Relaxed point defects in In3AsSe3 (Cm)

Each is one defect in a periodic cell, named by the atoms that it adds and removes. Nearby atoms may have rearranged, and its site needn't be the most stable one. Unless it was free, the lattice is the bulk crystal's, which may come from another functional.

One interstitial In atom (As8In25Se24, charge -1), loosely relaxed in r2SCAN+rVV10:
57
Lattice="1.1814 8.3018 -7.1246 1.1814 -8.3018 -7.1246 -13.8412 0 0.153" pbc="T T T"
Se -9.201 -0.1 -13.358
Se 0.745 -0.024 -11.955
Se -6.148 1.873 -11.98
Se -6.155 -2.162 -11.912
In 1.624 -2.094 -10.606
In -5.264 -0.113 -10.552
In 1.611 2.053 -10.604
In -5.361 3.967 -10.606
Se -2.649 -4.103 -10.363
Se -2.652 -0.024 -10.36
Se -2.766 4.091 -10.385
Se -9.605 -2.145 -10.321
Se -9.616 2.05 -10.303
In -2.134 -2.058 -8.771
In -2.202 2.084 -8.805
In -9.198 -4.199 -8.652
In -9.147 -0.056 -8.734
In -2.188 -6.008 -8.569
In -9.263 4.101 -8.604
As -6.594 -4.241 -8.353
As 0.436 -2.073 -8.3
As -6.542 -0.067 -8.294
As 0.368 2.11 -8.323
As -6.661 4.156 -8.342
As -0.008 6.169 -8.334
As 0.415 -6.089 -8.202
In -5.814 -6.381 -7.06
In 1.017 8.219 -7.083
In -5.835 6.274 -6.973
In -5.872 -2.203 -6.933
In -12.498 0.047 -6.908
In -5.983 2.107 -6.94
In -12.647 4.28 -6.877
In -12.487 -4.103 -6.724
Se -3.275 -2.352 -6.479
Se -3.379 2.268 -6.497
Se -3.38 -6.213 -6.364
Se -10.043 -0.014 -6.381
Se -3.365 6.144 -6.433
Se -10.029 -4.041 -6.264
Se -10.216 3.925 -6.27
In -3.983 -0.018 -5.215
Se -7.536 -2.383 -4.909
Se -0.175 -0.014 -4.932
Se -0.378 4.137 -4.859
Se -0.334 -4.137 -4.842
Se -7.214 1.922 -4.649
In -6.179 -0.579 -3.472
In 0.37 2.078 -3.413
In -6.453 4.07 -3.448
In 0.331 -2.075 -3.312
Se -10.862 2.009 -3.073
Se -10.906 -2.1 -3.039
Se -2.68 0.255 -2.881
In -4.132 -1.798 -1.825
As -7.847 -0.069 -1.351
In -10.45 -0.032 -1.367

One interstitial In atom (As8In25Se24, charge -3), relaxed in r2SCAN+rVV10:
57
Lattice="1.1814 8.3018 -7.1246 1.1814 -8.3018 -7.1246 -13.8412 0 0.153" pbc="T T T"
Se -9.157 0.247 -13.397
Se 0.801 -0.162 -12.054
Se -6.123 -1.92 -12.037
Se -6.074 2.046 -12.035
In -12.002 2.101 -10.784
In -5.245 -4.029 -10.7
In 1.699 -2.047 -10.59
In -5.205 0.045 -10.573
Se -2.657 -4.024 -10.471
Se -2.626 -0.016 -10.26
Se -9.491 -1.962 -10.165
Se -2.923 4.111 -10.123
Se -9.343 2.034 -9.942
In -1.926 -2.129 -8.706
In -2.289 6.301 -8.708
In -9.169 -4.062 -8.571
In -2.063 2.008 -8.616
As 0.567 1.91 -8.51
As -6.541 -4.024 -8.446
In -9.089 -0.029 -8.37
In -9.181 4.145 -8.427
As 0.306 6.04 -8.376
As 0.652 -2.44 -8.285
As -6.451 0.045 -8.287
As -6.562 4.246 -8.297
As 0.39 -6.114 -8.222
In -5.821 -6.126 -7.148
In 1.045 8.194 -7.139
In -5.587 -2.04 -7.023
In -5.611 2.172 -7.014
In -5.701 6.369 -7.029
Se -3.337 -6.583 -6.864
In -12.621 -0.201 -6.89
In -12.612 3.935 -6.881
Se -3.166 -2.366 -6.438
Se -3.279 6.155 -6.387
Se -3.188 1.954 -6.34
Se -9.871 -3.761 -6.178
Se -10.234 4.458 -6.163
Se -10.201 0.221 -6.129
In -12.145 -4.952 -5.991
Se -0.258 -3.146 -5.541
Se -7.334 -2.057 -5.004
Se -7.252 2.187 -4.929
Se -0.28 4.162 -4.887
In -2.034 -5.222 -4.814
Se -0.251 0.211 -4.805
In -6.512 0.021 -3.605
In -6.687 -4.105 -3.542
In 0.412 -1.931 -3.451
Se -3.908 -0.146 -3.384
In 0.486 2.211 -3.347
Se -10.821 -2.074 -2.971
Se -10.736 2.159 -3.031
In -3.263 2.068 -2.008
In -10.42 0.035 -1.408
As -7.8 0.058 -1.311

One interstitial In atom (As8In25Se24, charge +2, atomic moments summing to 0.7 μB), relaxed in r2SCAN+rVV10:
57
Lattice="1.1814 8.3018 -7.1246 1.1814 -8.3018 -7.1246 -13.8412 0 0.153" pbc="T T T"
Se -8.955 0.478 -13.519
Se 0.898 -0.063 -12.055
Se -6.076 -2.031 -12.015
Se -6.05 2.103 -12.019
In 1.714 -2.14 -10.674
In -5.239 0.024 -10.63
In 1.73 1.938 -10.593
Se -2.609 -4.099 -10.486
Se -2.622 0.097 -10.452
Se -9.527 -1.982 -10.365
Se -9.533 2.175 -10.299
Se -2.761 4.194 -10.123
In -2.105 -2.011 -8.944
In -9.126 -4.072 -8.736
In -9.167 0.054 -8.698
In -2.2 1.989 -8.624
In -9.202 4.221 -8.622
In -2.208 6.423 -8.632
As 0.44 -6.414 -8.424
As -6.496 -4.121 -8.401
As 0.437 -2.2 -8.406
As -6.558 0.079 -8.407
As 0.399 1.924 -8.375
As 0.374 6.091 -8.386
As -6.58 4.18 -8.327
In -5.791 -6.233 -7.088
In -5.807 -2.004 -7.093
In -12.467 -4.344 -7.034
In -5.695 2.115 -7.024
In -5.697 6.25 -7.031
In -12.515 -0.162 -6.886
In -12.596 3.984 -6.89
In -12.505 8.089 -6.874
Se -3.231 -6.469 -6.593
Se -3.249 -1.735 -6.598
Se -10.105 -3.727 -6.429
Se -10.111 0.366 -6.372
Se -3.275 6.486 -6.351
Se -3.266 1.998 -6.342
Se -10.214 4.591 -6.339
In -2.74 -4.101 -5.485
Se -0.067 -4.189 -4.895
Se -7.244 -2.016 -4.895
Se -0.288 -0.035 -4.94
Se -7.259 2.129 -4.89
Se -0.355 4.108 -4.933
In 0.535 2.063 -3.564
In -6.562 -4.104 -3.486
In 0.549 -1.995 -3.453
In -6.431 0.07 -3.508
In -6.411 4.2 -3.541
Se -3.815 -0.002 -3.335
Se -10.708 -1.993 -3.173
Se -10.704 2.175 -3.244
In -3.284 2.117 -1.829
In -10.348 0.101 -1.58
As -7.743 -0.009 -1.28

One interstitial As atom (As9In24Se24, charge +1), relaxed in r2SCAN+rVV10:
57
Lattice="1.1814 8.3018 -7.1246 1.1814 -8.3018 -7.1246 -13.8412 0 0.153" pbc="T T T"
In -11.425 0.047 -14.047
Se -8.99 -0.25 -13.471
Se 0.902 -0.01 -12.02
Se -6.133 2.031 -12.023
Se -6.24 -2.125 -11.904
In 1.713 2.101 -10.679
In -5.242 -4.142 -10.552
In 1.755 -2.042 -10.589
In -5.363 -0.023 -10.591
Se -2.74 -0.108 -10.445
Se -9.531 2.044 -10.348
Se -2.651 -4.268 -10.231
Se -9.502 -2.092 -10.223
In -2.148 2.073 -9.158
In -9.154 4.166 -8.755
In -2.2 -6.367 -8.681
In -2.227 -2.112 -8.719
In -9.116 -4.153 -8.573
In -9.221 0.034 -8.628
As 0.348 6.3 -8.474
As 0.4 -6.185 -8.388
As 0.368 -2.021 -8.397
As 0.372 2.162 -8.447
As -6.525 4.238 -8.429
As -6.482 -4.145 -8.27
As -6.611 0.001 -8.324
In -5.858 2.139 -7.095
In -5.657 -6.242 -6.971
In -5.676 -2.037 -6.981
In -12.554 4.272 -6.976
In -12.604 -4.085 -6.913
In -12.662 0.084 -6.919
As -2.383 4.648 -6.927
In -5.869 6.276 -6.938
Se -3.257 2.319 -6.765
Se -3.228 -6.65 -6.404
Se -3.237 -1.626 -6.445
Se -10.113 3.946 -6.435
Se -10.17 -4.286 -6.29
Se -10.219 -0.09 -6.321
Se -3.606 6.223 -5.735
Se -0.317 -4.12 -4.925
Se -7.276 -2.084 -4.88
Se -0.306 0.067 -4.886
Se -7.207 2.087 -4.838
Se -0.109 4.151 -4.845
Se -3.811 -4.315 -3.819
In -6.416 -4.195 -3.568
In 0.535 -2.042 -3.551
In -6.451 -0.036 -3.471
Se -3.846 -0.044 -3.329
In -13.223 2.065 -3.299
Se -10.709 -2.063 -3.241
Se -10.637 2.068 -3.111
In -3.403 -2.332 -2.079
In -10.347 -0.036 -1.524
As -7.742 0.031 -1.223

One interstitial As atom (As9In24Se24, charge +3), loosely relaxed in r2SCAN+rVV10:
57
Lattice="1.1814 8.3018 -7.1246 1.1814 -8.3018 -7.1246 -13.8412 0 0.153" pbc="T T T"
In -11.373 0.021 -14.015
Se -8.928 0.01 -13.478
Se 0.841 0.029 -12.074
Se -6.116 2.082 -11.976
Se -6.078 -2.091 -11.934
In 1.709 2.114 -10.718
In 1.636 -1.926 -10.575
In -5.291 0.028 -10.59
In -5.266 -4.153 -10.535
Se -2.666 -0.089 -10.493
Se -9.542 2.091 -10.359
Se -2.641 4.157 -10.447
Se -2.664 -4.149 -10.265
Se -9.619 -2.101 -10.323
In -2.08 1.973 -9.033
In -2.259 -6.249 -8.688
In -2.265 -2.043 -8.688
In -9.21 0.024 -8.708
In -9.155 4.15 -8.703
In -9.211 -4.153 -8.632
As 0.338 -6.232 -8.365
As 0.333 -2.083 -8.366
As -6.596 -0.026 -8.36
As 0.455 2.034 -8.438
As -6.516 4.146 -8.367
As 0.457 6.256 -8.433
As -6.566 -4.157 -8.304
In -5.748 -6.233 -6.985
In -5.757 -2.075 -6.985
In -5.864 2.055 -7.012
In -12.499 4.144 -7.019
In -5.865 6.235 -7.01
In -12.612 -4.156 -6.897
In -12.56 -0.036 -6.893
As -2.08 4.144 -6.729
Se -3.2 1.973 -6.52
Se -3.198 6.313 -6.511
Se -3.312 -6.71 -6.431
Se -3.32 -1.574 -6.429
Se -10.117 0.054 -6.355
Se -10.092 4.184 -6.354
Se -10.175 -4.119 -6.31
Se -0.409 -4.155 -4.959
Se -0.343 -0.038 -4.949
Se -0.294 4.144 -4.949
Se -7.302 -2.087 -4.849
Se -7.255 2.082 -4.809
In 0.525 -2.118 -3.591
In -6.44 -4.151 -3.51
In -6.466 -0.033 -3.466
In 0.457 1.918 -3.451
Se -3.842 0.091 -3.364
Se -10.724 -2.092 -3.234
Se -10.797 2.099 -3.199
In -3.259 -1.962 -1.895
In -10.387 -0.026 -1.583
As -7.771 0.016 -1.234

One interstitial As atom (As9In24Se24, charge -1), loosely relaxed in r2SCAN+rVV10:
57
Lattice="1.1814 8.3018 -7.1246 1.1814 -8.3018 -7.1246 -13.8412 0 0.153" pbc="T T T"
Se -9.04 0.017 -13.431
Se 0.94 -0.065 -12.008
Se -6.019 -2.076 -11.886
Se -5.996 2.015 -11.913
Se -2.558 0.121 -10.667
In 1.748 1.994 -10.601
In -5.193 -4.151 -10.48
In -12.007 -2.129 -10.503
In -5.161 -0.037 -10.459
In -5.382 4.113 -10.455
Se -9.431 -2.044 -10.265
Se -9.495 2.097 -10.178
Se -2.779 3.978 -10.232
In -2.017 -2.134 -9.221
In -2.253 6.151 -8.844
In -9.17 -4.137 -8.624
In -9.037 0.009 -8.559
In -2.235 1.786 -8.611
As 0.484 -2.219 -8.453
In -9.177 4.195 -8.525
As 0.108 -6.368 -8.447
As 0.382 1.939 -8.381
As 0.344 6.11 -8.399
As -6.585 -4.157 -8.273
As -6.425 -0.111 -8.152
As -6.584 4.112 -8.158
Se -3.036 -0.882 -7.269
In 1.175 -4.389 -7.136
In -12.654 8.258 -6.992
In -5.53 -6.145 -6.914
In -12.581 -0.144 -6.911
In -5.667 2.024 -6.855
In -12.655 4.035 -6.894
In -5.656 6.218 -6.917
In -5.791 -2.245 -6.657
Se -3.228 -5.006 -6.626
Se -3.208 6.862 -6.601
Se -3.246 2.684 -6.447
Se -10.231 -4.15 -6.334
Se -10.142 0.023 -6.286
Se -10.224 4.169 -6.235
As -3.464 -2.573 -5.459
Se -0.225 -4.235 -4.862
Se -0.274 -0.083 -4.899
Se -0.287 4.106 -4.857
Se -7.217 2.03 -4.714
Se -7.532 -2.12 -4.623
Se -3.823 -0.438 -3.734
In 0.535 -2.135 -3.479
Se -3.8 4.112 -3.51
In 0.445 1.996 -3.426
In -6.387 -0.075 -3.343
Se -10.717 -2.054 -3.057
Se -10.778 2.081 -3.124
In -3.869 1.765 -1.706
In -10.29 0.068 -1.445
As -7.675 0.047 -1.073

One interstitial As atom (As9In24Se24, charge -3), relaxed in r2SCAN+rVV10:
57
Lattice="1.1814 8.3018 -7.1246 1.1814 -8.3018 -7.1246 -13.8412 0 0.153" pbc="T T T"
Se -9.068 0.142 -13.513
Se -6.577 1.469 -12.495
Se 0.964 -0.035 -12.008
Se -5.931 -1.906 -11.755
Se -4.279 3.201 -11.174
In -5.076 0.442 -10.651
In -5.116 -4.022 -10.534
In -12.048 -2.088 -10.455
As -2.17 4.156 -10.487
Se -2.508 -4.115 -10.397
In -12.057 2.021 -10.418
Se -9.44 -1.954 -10.311
Se -2.494 0.024 -10.312
Se -9.485 2.202 -10.064
In -2.212 -6.225 -8.829
In -8.94 -4.09 -8.77
In -2.535 6.102 -8.794
In -2.148 -2.027 -8.739
In -2.116 2.218 -8.734
In -8.934 0.045 -8.584
As 0.391 -6.368 -8.454
As -6.35 4.434 -8.467
As 0.194 6.058 -8.452
As 0.462 -2.157 -8.378
As -6.342 0.332 -8.376
As -6.379 -3.939 -8.258
As 0.493 1.926 -8.322
In -8.937 4.246 -8.298
In 1.187 8.073 -7.171
In -12.553 -4.321 -7.004
In -5.545 -1.735 -7.022
In -5.568 2.465 -6.978
In -12.418 -0.125 -6.884
In -12.583 4.084 -6.944
In -5.762 6.433 -6.901
In -5.612 -5.94 -6.733
Se -3.1 -6.416 -6.5
Se -10.109 -3.911 -6.519
Se -3.15 -2.35 -6.443
Se -3.148 1.872 -6.433
Se -3.251 6.276 -6.382
Se -9.989 0.035 -6.276
Se -10.212 4.34 -6.13
Se -7.168 -1.715 -5.029
Se -0.118 -4.216 -4.914
Se -0.163 -0.066 -4.901
Se -0.234 4.134 -4.873
Se -7.128 2.277 -4.827
In -8.263 -4.238 -4.191
In -6.368 0.117 -3.485
In 0.554 -2.131 -3.419
In -13.248 2.043 -3.362
Se -3.764 -0.01 -3.276
Se -10.645 2.102 -3.186
Se -10.696 -2.075 -2.976
In -10.162 0.08 -1.472
As -7.568 0.269 -1.199

One interstitial As atom (As9In24Se24, charge +2, atomic moments summing to 0.5 μB), relaxed in r2SCAN+rVV10:
57
Lattice="1.1814 8.3018 -7.1246 1.1814 -8.3018 -7.1246 -13.8412 0 0.153" pbc="T T T"
In -11.423 -0.001 -14.002
Se -8.968 -0.02 -13.465
Se 0.847 -0.036 -12.026
Se -6.1 2.066 -11.998
Se -6.099 -2.097 -11.93
In 1.659 2.081 -10.69
In -5.266 0.018 -10.598
In -5.244 -4.154 -10.546
Se -2.65 -0.072 -10.498
Se -2.646 4.149 -10.543
In -12.087 -1.989 -10.393
Se -9.582 2.057 -10.377
Se -2.637 -4.152 -10.333
Se -9.504 -2.08 -10.279
In -2.136 2.042 -9.014
In -9.212 4.15 -8.781
In -2.213 -6.247 -8.734
In -2.213 -2.054 -8.733
In -9.206 0.024 -8.679
In -9.157 -4.151 -8.61
As 0.379 -6.236 -8.364
As 0.379 -2.083 -8.363
As -6.597 -0.049 -8.375
As 0.401 2.053 -8.411
As -6.589 4.148 -8.432
As 0.403 6.23 -8.409
As -6.525 -4.156 -8.3
In -5.965 2.066 -7.057
In -5.968 6.233 -7.056
In -5.696 -6.233 -6.987
In -5.697 -2.075 -6.99
In -12.526 4.139 -6.97
In -12.6 -4.16 -6.884
In -12.602 -0.017 -6.878
Se -3.367 1.951 -6.647
Se -3.37 6.362 -6.645
As -2.285 4.155 -6.477
Se -3.241 -6.536 -6.439
Se -3.243 -1.755 -6.44
Se -10.082 4.189 -6.416
Se -10.153 -4.114 -6.299
Se -10.149 0.094 -6.342
Se -0.386 -4.156 -4.941
Se -7.283 -2.072 -4.875
Se -0.334 0.021 -4.902
Se -7.277 2.088 -4.806
Se -0.015 4.143 -4.8
In 0.48 -2.09 -3.563
In -6.443 -4.152 -3.534
In -6.447 -0.024 -3.472
Se -3.83 0.067 -3.37
Se -10.761 -2.055 -3.252
In -13.267 1.977 -3.268
Se -10.684 2.082 -3.155
In -3.315 -2.045 -1.886
In -10.389 -0.021 -1.555
As -7.78 0.043 -1.25

One interstitial As atom (As9In24Se24, charge -2, atomic moments summing to 0.6 μB), loosely relaxed in r2SCAN+rVV10:
57
Lattice="1.1814 8.3018 -7.1246 1.1814 -8.3018 -7.1246 -13.8412 0 0.153" pbc="T T T"
Se -9.084 0.202 -13.451
Se -6.561 1.592 -12.46
Se 0.942 -0.04 -11.973
Se -5.95 -1.962 -11.916
Se -4.131 3.177 -11.232
In -5.091 0.311 -10.721
In -5.117 -4.036 -10.615
In 1.75 2.033 -10.557
As -2.055 4.167 -10.516
Se -2.515 -4.102 -10.386
In -12.065 -2.091 -10.428
Se -2.511 -0.015 -10.309
Se -9.454 -1.969 -10.222
Se -9.514 2.225 -10.088
In -2.171 -6.231 -8.857
In -2.47 6.122 -8.851
In -2.114 2.212 -8.77
In -2.132 -2.047 -8.693
In -8.945 -4.058 -8.62
In -8.964 0.083 -8.577
As -6.53 4.347 -8.491
As 0.429 -6.343 -8.416
As -6.353 0.214 -8.439
As 0.213 6.085 -8.428
As -6.35 -3.996 -8.308
As 0.49 -2.183 -8.325
As 0.475 1.911 -8.307
In -9.105 4.225 -8.292
In -5.586 2.35 -7.1
In -5.745 6.404 -7.056
In 1.178 8.091 -7.119
In -5.541 -1.832 -7.038
In -12.472 -4.328 -6.92
In -12.421 -0.129 -6.856
In -12.652 4.072 -6.909
In -5.544 -5.983 -6.787
Se -3.058 -6.509 -6.533
Se -3.17 1.938 -6.473
Se -3.291 6.148 -6.462
Se -3.144 -2.319 -6.389
Se -10.045 -3.813 -6.325
Se -10.009 0.246 -6.273
Se -10.288 4.42 -6.094
Se -7.265 -1.703 -5.088
Se -0.123 -4.202 -4.9
Se -0.159 -0.031 -4.872
Se -7.126 2.258 -4.914
Se -0.285 4.141 -4.835
In -7.902 -4.197 -4.126
In -6.388 0.132 -3.521
In 0.537 -2.11 -3.417
Se -3.787 -0.002 -3.33
In -13.233 2.075 -3.334
Se -10.639 2.169 -3.092
Se -10.721 -2.043 -2.938
In -10.214 0.103 -1.426
As -7.606 0.262 -1.233

One interstitial Se atom (As8In24Se25, charge +2), relaxed in r2SCAN+rVV10:
57
Lattice="1.1814 8.3018 -7.1246 1.1814 -8.3018 -7.1246 -13.8412 0 0.153" pbc="T T T"
In -11.453 -0.076 -14.01
Se -9 0.052 -13.458
Se -5.999 -2.103 -12.015
Se 0.879 -0.035 -11.992
Se -6.159 2.059 -11.996
In -5.235 -4.152 -10.594
In 1.708 -2.121 -10.629
In -5.293 0.002 -10.618
In 1.639 2.089 -10.645
Se -2.686 0.125 -10.431
Se -9.535 -2.093 -10.283
Se -9.61 2.099 -10.346
Se -2.658 -4.146 -10.188
In -2.226 2.324 -8.863
In -2.226 5.997 -8.859
In -2.149 -1.896 -8.839
In -9.312 0.03 -8.694
In -9.194 4.152 -8.683
In -9.163 -4.153 -8.613
As 0.401 -6.278 -8.374
As 0.398 -2.09 -8.372
As -6.692 0.059 -8.438
As 0.337 2.072 -8.398
As -6.54 4.144 -8.416
As 0.344 6.165 -8.399
As -6.485 -4.156 -8.31
In -5.905 -6.354 -7.052
In -5.904 -1.956 -7.051
In -5.71 2.069 -7.08
In -5.693 6.215 -7.077
Se -3.143 4.155 -7.038
In -12.628 -4.188 -6.881
In -12.641 0.002 -6.884
In -12.598 4.114 -6.895
Se -3.281 1.092 -6.58
Se -3.271 7.221 -6.575
Se -3.343 -6.928 -6.489
Se -3.345 -1.364 -6.494
Se -10.176 -4.058 -6.308
Se -10.188 0.141 -6.336
Se -10.143 4.25 -6.346
Se -0.404 -4.168 -4.95
Se -7.345 -2.056 -4.873
Se -0.307 0.001 -4.865
Se -7.189 2.1 -4.89
Se -0.322 4.133 -4.889
Se -3.826 -4.142 -3.727
In -6.42 -4.146 -3.56
In 0.459 -2.119 -3.523
In -6.475 0.002 -3.493
In 0.53 2.09 -3.505
Se -3.867 -0.115 -3.305
Se -10.79 -2.09 -3.223
Se -10.713 2.095 -3.16
In -3.332 1.909 -1.713
In -10.485 -0.032 -1.567
As -7.864 -0.078 -1.308

One interstitial Se atom (As8In24Se25, charge -2), loosely relaxed in r2SCAN+rVV10:
57
Lattice="1.1814 8.3018 -7.1246 1.1814 -8.3018 -7.1246 -13.8412 0 0.153" pbc="T T T"
Se -8.999 -0.039 -13.542
Se 0.859 -0.07 -12.07
Se -6.091 -1.998 -11.994
Se -6.064 2.095 -11.99
In 1.728 -2.118 -10.669
In -5.376 -4.111 -10.628
Se -2.57 0.044 -10.58
In -5.151 0.06 -10.616
In 1.508 2.025 -10.617
Se -2.743 -4.241 -10.387
Se -9.524 -2.086 -10.368
Se -9.701 2.086 -10.333
Se -2.678 3.692 -9.695
In -2.248 -2.092 -8.965
In -9.079 0.035 -8.756
In -9.165 -4.183 -8.738
In -9.084 4.168 -8.731
In -2.35 6.058 -8.59
As 0.318 -6.305 -8.492
As 0.367 -2.139 -8.472
As -6.478 4.286 -8.538
As -6.604 -3.984 -8.37
As -6.484 0.136 -8.35
As 0.295 6.157 -8.388
As 0.268 1.944 -8.319
In -2.399 1.521 -8.157
In 1.151 -4.225 -7.13
In -5.774 6.368 -7.076
Se -3.074 -0.796 -6.966
In -12.529 -0.093 -6.959
In -5.79 2.301 -6.976
In -12.623 4.065 -6.963
In -12.63 8.254 -6.971
In -5.741 -1.911 -6.87
In -5.455 -5.769 -6.809
Se -3.193 -6.96 -6.678
Se -10.226 -4.279 -6.438
Se -10.076 -0.17 -6.437
Se -10.153 4.083 -6.434
Se -3.384 6.026 -6.292
Se -3.511 2.298 -5.897
Se -4.26 -3.604 -5.613
Se -0.41 -4.198 -4.951
Se -0.271 -0.05 -4.953
Se -0.292 4.107 -4.931
Se -7.522 -1.93 -4.801
Se -7.369 2.105 -4.836
In -6.191 -4.038 -3.732
In 0.521 2.017 -3.552
In 0.407 -2.135 -3.514
In -6.54 0.018 -3.402
Se -3.908 -0.322 -3.331
Se -10.835 -2.08 -3.208
Se -10.74 2.039 -3.243
In -3.459 1.863 -1.82
In -10.246 -0.014 -1.571
As -7.694 0.293 -1.096

One interstitial Se atom (As8In24Se25, charge -4), relaxed in r2SCAN+rVV10:
57
Lattice="1.1814 8.3018 -7.1246 1.1814 -8.3018 -7.1246 -13.8412 0 0.153" pbc="T T T"
Se -8.995 -0.151 -13.581
Se 0.872 -0.076 -12.115
Se -6.517 -1.856 -11.959
Se -5.934 2.342 -11.906
In -5.336 0.093 -10.736
In 1.606 2.041 -10.734
In 1.586 -2.092 -10.606
Se -9.625 2.033 -10.465
Se -2.719 -0.228 -10.382
Se -9.648 -2.086 -10.312
Se -2.663 -4.253 -9.616
In -2.217 2.036 -9.202
In -9.182 4.139 -8.864
In -9.117 0.035 -8.774
In -8.976 -4.131 -8.697
As -6.338 -4.044 -8.528
As 0.348 2.018 -8.473
As -6.629 4.279 -8.539
As -0.057 6.136 -8.534
In -2.291 -2.014 -8.45
As -6.541 0.13 -8.413
As 0.374 -6.364 -8.346
As 0.361 -2.093 -8.323
In 1.192 4.236 -7.293
In -5.941 6.425 -7.151
In -5.86 2.288 -7.087
In -2.375 4.905 -7.076
In -12.62 8.02 -7.089
In -5.719 -6.109 -6.993
In -12.559 -4.245 -6.971
In -5.759 -1.967 -7.048
In -12.529 0.014 -6.95
Se -3.275 2.247 -6.865
Se -10.203 4.005 -6.543
Se -3.392 -7.008 -6.409
Se -10.086 -4.195 -6.423
Se -10.065 -0.022 -6.428
Se -3.375 -1.594 -6.219
Se -4.325 5.59 -5.333
Se -0.246 -4.139 -4.986
Se -0.265 0.057 -4.996
Se -0.303 4.163 -4.978
Se -7.214 -1.947 -4.868
Se -7.247 2.24 -4.876
Se -3.722 0.777 -3.868
Se -3.524 -4.442 -3.821
In -6.191 4.421 -3.823
In 0.4 2.108 -3.503
In 0.434 -2.009 -3.429
In -6.163 0.069 -3.448
In -5.949 -3.734 -3.325
Se -10.754 -2.043 -3.308
Se -10.832 2.154 -3.224
Se -4.965 -1.794 -1.694
In -10.4 0.05 -1.666
In -3.434 1.658 -1.497
As -7.853 0.251 -1.368

One interstitial Se atom (As8In24Se25, charge +1, atomic moments summing to 0.6 μB), loosely relaxed in r2SCAN+rVV10:
57
Lattice="1.1814 8.3018 -7.1246 1.1814 -8.3018 -7.1246 -13.8412 0 0.153" pbc="T T T"
In -11.452 -0.052 -14.048
Se -9 0.061 -13.483
Se -6.01 -2.11 -12.005
Se 0.868 -0.026 -12.032
Se -6.132 2.051 -12.003
In 1.68 -2.109 -10.652
In 1.635 2.087 -10.673
In -5.233 -4.166 -10.593
In -5.273 -0.002 -10.613
Se -2.669 0.051 -10.439
Se -9.609 2.091 -10.362
Se -2.65 -4.142 -10.26
Se -9.564 -2.096 -10.324
In -2.237 2.231 -8.874
In -2.216 -6.309 -8.774
In -2.224 -1.971 -8.763
In -2.228 6.101 -8.837
In -9.168 -4.157 -8.658
In -9.266 0.011 -8.721
In -9.197 4.147 -8.708
As 0.372 -6.269 -8.408
As 0.363 -2.101 -8.407
As -6.662 -0.033 -8.42
As 0.334 2.069 -8.421
As -6.565 4.134 -8.39
As 0.352 6.173 -8.42
As -6.526 -4.177 -8.336
In -5.794 2.021 -7.078
In -5.806 -6.313 -7.044
In -5.788 -2.052 -7.029
In -5.662 6.18 -7.032
In -12.629 -4.189 -6.92
In -12.646 -0.02 -6.929
In -12.605 4.113 -6.921
Se -3.226 4.236 -6.834
Se -3.291 1.498 -6.556
Se -3.309 -6.6 -6.452
Se -3.319 -1.591 -6.46
Se -3.229 7.004 -6.53
Se -10.193 0.139 -6.381
Se -10.151 4.25 -6.373
Se -10.176 -4.051 -6.349
Se -0.392 -4.164 -4.966
Se -7.31 -2.074 -4.877
Se -0.32 -0.004 -4.91
Se -7.232 2.076 -4.865
Se -0.312 4.124 -4.911
Se -3.847 -4.137 -3.556
In 0.459 -2.109 -3.551
In -6.458 -4.162 -3.527
In -6.462 -0.015 -3.475
In 0.518 2.069 -3.524
Se -3.854 -0.038 -3.308
Se -10.786 -2.084 -3.231
Se -10.726 2.078 -3.183
In -10.416 -0.03 -1.57
As -7.809 -0.079 -1.26

One interstitial Se atom (As8In24Se25, charge -3, atomic moments summing to 0.6 μB), relaxed in r2SCAN+rVV10:
57
Lattice="1.1814 8.3018 -7.1246 1.1814 -8.3018 -7.1246 -13.8412 0 0.153" pbc="T T T"
Se -9.008 -0.135 -13.576
Se 0.851 -0.07 -12.092
Se -6.464 -1.858 -11.971
Se -5.937 2.346 -11.922
In -5.32 0.112 -10.738
In 1.636 2.028 -10.709
In 1.604 -2.084 -10.603
Se -9.602 2.038 -10.457
Se -2.702 -0.212 -10.379
Se -9.629 -2.071 -10.314
Se -2.639 -4.249 -9.668
In -2.148 2.036 -9.22
In -9.109 0.049 -8.752
In -9.177 4.134 -8.837
In -8.985 -4.121 -8.7
As -6.613 4.291 -8.567
As -6.342 -4.032 -8.53
In -2.279 -2.016 -8.465
As -0.071 6.126 -8.453
As -6.523 0.143 -8.414
As 0.393 2.017 -8.438
As 0.353 -6.355 -8.345
As 0.372 -2.101 -8.325
In -5.911 6.43 -7.19
In -5.831 2.308 -7.109
In -12.592 4.235 -7.108
In -2.471 4.899 -7.064
In -5.727 -6.103 -7.012
In -12.541 -4.241 -6.968
In -5.756 -1.957 -7.045
In -12.641 8.048 -7.043
In -12.512 -0.013 -6.926
Se -3.211 2.292 -6.864
Se -10.161 3.991 -6.501
Se -3.414 -7.029 -6.435
Se -10.075 -4.208 -6.416
Se -10.051 -0.049 -6.403
Se -3.366 -1.559 -6.242
Se -4.297 5.665 -5.333
Se -0.284 -4.195 -5.008
Se -0.293 0.019 -4.985
Se -0.295 4.166 -4.987
Se -7.212 -1.952 -4.859
Se -7.244 2.285 -4.911
Se -3.775 0.716 -3.859
Se -3.502 -4.452 -3.843
In -6.18 4.429 -3.805
In 0.291 -2.091 -3.455
In -6.243 0.127 -3.495
In 0.376 2.077 -3.505
In -5.933 -3.759 -3.357
Se -10.903 -2.061 -3.26
Se -10.853 2.159 -3.236
Se -4.896 -1.846 -1.693
In -10.43 0.054 -1.67
In -3.453 1.671 -1.513
As -7.868 0.245 -1.383
